Relaxed point defects in Ac3SbSe3 (Cc)

Each is one defect in a periodic cell, named by the atoms that it adds and removes. Nearby atoms may have rearranged, and its site needn't be the most stable one. Unless it was free, the lattice is the bulk crystal's, which may come from another functional.

One Se vacancy (Ac30Sb10Se29), relaxed in r2SCAN+rVV10:
69
Lattice="9.5595 -6.7942 -6.6958 -9.5595 -6.7942 6.6958 -14.3159 13.5885 -6.7048" pbc="T T T"
Se -5.431 6.779 -12.444
Se -7.845 6.813 -9.095
Ac -5.825 1.692 -8.418
Ac -10.674 8.494 -8.392
Se -12.56 3.384 -7.731
Se -3.006 3.37 -7.722
Ac -9.536 4.353 -7.561
Sb -1.59 -2.34 -6.733
Sb -6.373 4.442 -6.722
Se -13.575 7.81 -6.671
Ac -2.331 0.842 -5.903
Ac -11.852 0.872 -5.909
Se -5.568 0.005 -5.769
Se -10.25 6.803 -5.724
Ac -8.293 -1.668 -5.048
Ac 1.256 -1.666 -5.042
Ac -13.058 5.121 -5.044
Se -10.158 3.364 -4.454
Se -5.405 -3.358 -4.379
Se 4.142 -3.377 -4.377
Se -14.965 10.229 -4.39
Ac -2.371 -4.26 -4.196
Ac -16.692 2.518 -4.205
Ac -7.114 2.564 -4.155
Ac -11.91 9.341 -4.208
Sb 0.797 -4.456 -3.375
Sb -8.744 -4.449 -3.379
Sb -13.522 2.336 -3.377
Sb -3.962 2.327 -3.368
Se 3.145 -7.793 -3.326
Se -11.183 -1.016 -3.32
Se -1.634 -1.016 -3.324
Se -15.945 5.782 -3.316
Se -6.404 5.778 -3.313
Sb -18.313 9.082 -3.256
Ac -4.712 -0.853 -2.551
Ac -14.255 -0.85 -2.553
Ac -19.041 5.905 -2.568
Ac -9.488 5.933 -2.57
Ac 0.069 -7.643 -2.541
Se -3.075 -6.78 -2.396
Se -7.851 0.023 -2.395
Se -12.611 6.818 -2.395
Ac -5.897 -5.121 -1.693
Ac -10.668 1.67 -1.706
Se -3.021 -3.431 -1.019
Se -17.349 3.357 -1.033
Se -7.803 3.373 -1.019
Ac -14.322 4.269 -0.853
Ac -4.757 -9.328 -0.843
Ac -9.535 -2.537 -0.841
Ac 0.02 -2.533 -0.838
Sb -1.595 -9.128 -0.017
Se -8.816 -5.781 0.018
Sb -6.366 -2.341 -0.019
Se -13.578 1.01 0.026
Se -4.012 0.991 0.039
Sb -20.687 4.487 -0.029
Ac -2.335 -5.937 0.827
Ac -16.642 0.856 0.798
Ac -7.092 0.853 0.799
Se -10.244 -0.013 0.947
Se -5.472 -6.807 0.957
Ac -13.064 -1.676 1.649
Ac -3.519 -1.713 1.678
Se -10.184 -3.364 2.327
Ac -7.147 -4.264 2.512
Se -7.864 -6.777 4.3
Ac -10.675 -5.124 5.007
